Relaxed structures from a DFT study of interstitial C at the asymmetric 22° grain boundary (10 -9 -1 7)/(5 -11 6 7) in hcp Ru

They can include metastable forms and reference structures, such as a clean host or a free molecule. Learned potentials proposed many of the starting structures, and made any amorphous part.

The boundary with its guests taken out again (Ru270), relaxed in r2SCAN:
270
Lattice="8.3278 0 -0.0081 3.4715 14.2352 0.0028 1.4683 -1.9957 31.2807" pbc="T T T"
Ru 4.682 6.59 0.105
Ru 4.902 9.229 0.149
Ru 2.498 8.155 0.325
Ru 2.722 10.799 0.385
Ru 8.652 9.709 0.541
Ru 8.856 12.342 0.572
Ru 6.449 11.281 0.784
Ru 6.651 13.903 0.83
Ru 0.972 1.232 1.042
Ru 4.24 12.846 1.047
Ru 6.912 0.148 1.217
Ru 7.129 2.787 1.261
Ru 4.727 1.708 1.465
Ru 4.9 4.343 1.459
Ru 2.488 3.286 1.694
Ru 2.719 5.931 1.747
Ru 8.645 4.856 1.928
Ru 8.853 7.509 1.958
Ru 6.439 6.407 2.09
Ru 6.674 9.028 2.146
Ru 4.268 7.976 2.382
Ru 4.478 10.621 2.45
Ru 10.391 9.555 2.643
Ru 10.614 12.197 2.704
Ru 8.22 11.056 2.781
Ru 8.445 13.72 2.847
Ru 2.718 1.058 3.101
Ru 6.016 12.667 3.08
Ru 0.333 -0.008 3.368
Ru 8.891 2.613 3.383
Ru 6.634 4.2 3.444
Ru 6.484 1.522 3.526
Ru 4.249 3.099 3.685
Ru 4.499 5.708 3.732
Ru 2.105 4.675 3.991
Ru 2.268 7.334 4.007
Ru 8.157 6.256 4.137
Ru 6.029 7.737 4.341
Ru 8.413 8.884 4.294
Ru 6.237 10.379 4.356
Ru 3.79 9.397 4.664
Ru 4.045 12.029 4.762
Ru 7.841 12.387 4.936
Ru 9.977 10.991 4.998
Ru 4.47 0.841 5.067
Ru 10.216 13.597 5.155
Ru 2.108 -0.184 5.367
Ru 2.286 2.393 5.39
Ru 8.349 4.072 5.458
Ru 6.063 2.943 5.594
Ru 4.01 7.104 5.895
Ru 3.867 4.389 5.953
Ru 8.277 1.38 6.1
Ru 6.216 5.513 6.086
Ru 9.683 6.337 6.219
Ru 10.168 8.905 6.432
Ru 5.685 9.029 6.488
Ru 5.966 11.704 6.562
Ru 7.809 8.032 6.881
Ru 3.522 10.831 7.018
Ru 7.973 13.444 7.083
Ru 1.596 4.064 7.289
Ru 4.092 13.364 7.349
Ru 5.107 1.697 7.434
Ru 8.267 10.801 7.533
Ru 2.599 0.912 7.835
Ru 7.252 3.369 7.808
Ru 3.337 5.822 7.916
Ru 3.854 8.444 8.135
Ru 10.137 12.561 8.144
Ru 7.904 5.834 8.181
Ru 7.356 0.888 8.621
Ru 3.542 3.291 8.554
Ru 5.833 10.177 8.637
Ru 9.766 7.557 8.663
Ru 5.537 5.038 8.876
Ru 6.442 12.681 8.945
Ru 10.399 10.092 9.056
Ru 9.374 2.562 9.244
Ru 6.087 7.605 9.281
Ru 4.977 0.091 9.469
Ru 4.041 11.793 9.576
Ru 10.005 5.125 9.702
Ru 8.039 9.282 9.768
Ru 5.68 2.601 9.883
Ru 1.244 0.088 9.987
Ru 3.691 6.817 10.18
Ru 8.641 11.8 10.194
Ru 7.632 4.268 10.335
Ru 4.299 9.328 10.55
Ru 3.245 1.743 10.578
Ru 8.253 6.812 10.696
Ru 10.624 13.487 10.701
Ru 3.903 4.276 10.961
Ru 6.265 11.025 11.022
Ru 7.823 1.771 11.183
Ru 10.225 8.49 11.205
Ru 3.449 -0.701 11.435
Ru 5.866 5.989 11.409
Ru 10.857 11.02 11.599
Ru 9.81 3.47 11.686
Ru 6.493 8.504 11.816
Ru 5.426 0.973 11.941
Ru 10.459 6.014 12.134
Ru 4.501 12.706 12.116
Ru 6.082 3.511 12.345
Ru 8.452 10.195 12.308
Ru 1.683 0.976 12.55
Ru 4.1 7.711 12.626
Ru 9.115 12.718 12.748
Ru 8.05 5.197 12.826
Ru 3.669 2.684 13.049
Ru 4.734 10.24 13.02
Ru 8.693 7.728 13.221
Ru 7.614 0.176 13.262
Ru 4.326 5.215 13.464
Ru 6.707 11.92 13.509
Ru 8.272 2.707 13.689
Ru 10.656 9.414 13.715
Ru 3.893 0.208 13.934
Ru 6.293 6.907 13.937
Ru 11.306 11.935 14.131
Ru 10.243 4.401 14.192
Ru 5.866 1.9 14.423
Ru 6.935 9.434 14.351
Ru 1.483 -0.612 14.635
Ru 10.885 6.937 14.607
Ru 6.516 4.429 14.838
Ru 8.904 11.125 14.847
Ru 2.141 1.917 15.057
Ru 4.528 8.623 15.093
Ru 6.084 -0.585 15.275
Ru 8.48 6.114 15.319
Ru 5.181 11.15 15.515
Ru 4.113 3.609 15.558
Ru 9.124 8.644 15.725
Ru 8.056 1.103 15.768
Ru 4.757 6.139 15.964
Ru 7.153 12.838 16.008
Ru 8.709 3.63 16.19
Ru 11.096 10.336 16.226
Ru 4.333 1.128 16.436
Ru 6.721 7.824 16.446
Ru 11.755 12.865 16.648
Ru 2.352 5.316 16.676
Ru 6.302 2.819 16.932
Ru 7.371 10.353 16.86
Ru 2.994 7.852 17.091
Ru 1.931 0.318 17.152
Ru 6.944 5.346 17.346
Ru 9.344 12.045 17.349
Ru 2.581 2.839 17.568
Ru 4.965 9.546 17.594
Ru 6.53 0.333 17.774
Ru 8.911 7.038 17.819
Ru 5.623 12.077 18.021
Ru 4.545 4.526 18.062
Ru 9.568 9.57 18.234
Ru 8.503 2.013 18.263
Ru 4.122 -0.465 18.535
Ru 5.187 7.056 18.457
Ru 9.137 4.542 18.657
Ru 11.554 11.277 18.733
Ru 7.155 8.742 18.938
Ru 4.785 2.058 18.975
Ru 2.779 6.239 19.149
Ru 8.736 -0.453 19.167
Ru 7.811 11.281 19.342
Ru 6.744 3.75 19.467
Ru 3.428 8.783 19.597
Ru 2.38 1.233 19.684
Ru 9.788 12.955 19.848
Ru 7.372 6.264 19.874
Ru 3.012 3.763 20.078
Ru 5.414 10.482 20.1
Ru 6.972 1.229 20.261
Ru 9.335 7.977 20.322
Ru 2.613 -1.234 20.582
Ru 4.984 5.441 20.587
Ru 8.938 2.925 20.733
Ru 9.992 10.511 20.705
Ru 5.605 7.985 20.948
Ru 4.596 0.454 21.089
Ru 9.546 5.437 21.103
Ru 11.993 12.165 21.296
Ru 7.557 9.652 21.4
Ru 5.198 2.972 21.515
Ru 3.232 7.128 21.581
Ru 9.196 0.46 21.707
Ru 8.26 12.162 21.814
Ru 7.15 4.648 22.002
Ru 3.864 9.691 22.039
Ru 2.838 2.161 22.227
Ru 6.795 -0.427 22.338
Ru 7.7 7.215 22.407
Ru 7.404 2.076 22.646
Ru 3.471 4.697 22.62
Ru 9.696 8.962 22.729
Ru 5.881 11.365 22.662
Ru 3.1 -0.307 23.139
Ru 9.383 3.809 23.149
Ru 5.333 6.419 23.102
Ru 9.901 6.431 23.367
Ru 10.638 11.342 23.448
Ru 5.986 8.885 23.475
Ru 4.97 1.452 23.75
Ru 8.13 10.556 23.849
Ru 9.145 -1.111 23.934
Ru 11.642 8.189 23.994
Ru 5.264 -1.191 24.2
Ru 9.715 1.422 24.265
Ru 5.428 4.221 24.402
Ru 7.271 0.549 24.721
Ru 7.552 3.224 24.795
Ru 3.069 3.348 24.851
Ru 3.554 5.916 25.064
Ru 7.021 6.74 25.197
Ru 4.96 10.873 25.183
Ru 9.371 7.864 25.33
Ru 9.228 5.149 25.388
Ru 7.175 9.31 25.689
Ru 4.888 8.181 25.825
Ru 10.951 9.86 25.893
Ru 11.13 12.437 25.916
Ru 3.021 -1.344 26.128
Ru 8.767 11.412 26.216
Ru 5.396 -0.134 26.347
Ru 3.26 1.262 26.285
Ru 9.192 0.224 26.521
Ru 9.447 2.857 26.619
Ru 7 1.874 26.927
Ru 7.209 4.516 26.942
Ru 4.824 3.369 26.989
Ru 5.08 5.997 27.146
Ru 10.969 4.919 27.276
Ru 11.132 7.578 27.292
Ru 8.738 6.546 27.551
Ru 8.988 9.154 27.598
Ru 6.603 8.053 27.839
Ru 6.753 10.732 27.757
Ru 4.346 9.64 27.9
Ru 12.904 12.261 27.915
Ru 7.221 -0.414 28.203
Ru 10.519 11.195 28.182
Ru 4.792 -1.466 28.436
Ru 5.017 1.198 28.502
Ru 2.623 0.057 28.579
Ru 2.846 2.699 28.64
Ru 8.759 1.633 28.833
Ru 8.969 4.278 28.901
Ru 6.563 3.225 29.137
Ru 6.798 5.846 29.193
Ru 4.384 4.745 29.325
Ru 4.592 7.397 29.355
Ru 10.518 6.322 29.536
Ru 10.749 8.967 29.589
Ru 8.337 7.91 29.824
Ru 8.511 10.545 29.818
Ru 6.108 9.467 30.022
Ru 6.325 12.105 30.066
Ru 8.997 -0.593 30.236
Ru 12.265 11.021 30.241
Ru 6.586 -1.649 30.453
Ru 6.788 0.972 30.499
Ru 4.381 -0.089 30.711
Ru 4.585 2.544 30.742
Ru 10.515 1.455 30.898
Ru 10.74 4.099 30.958
Ru 8.335 3.024 31.134
Ru 8.556 5.663 31.178
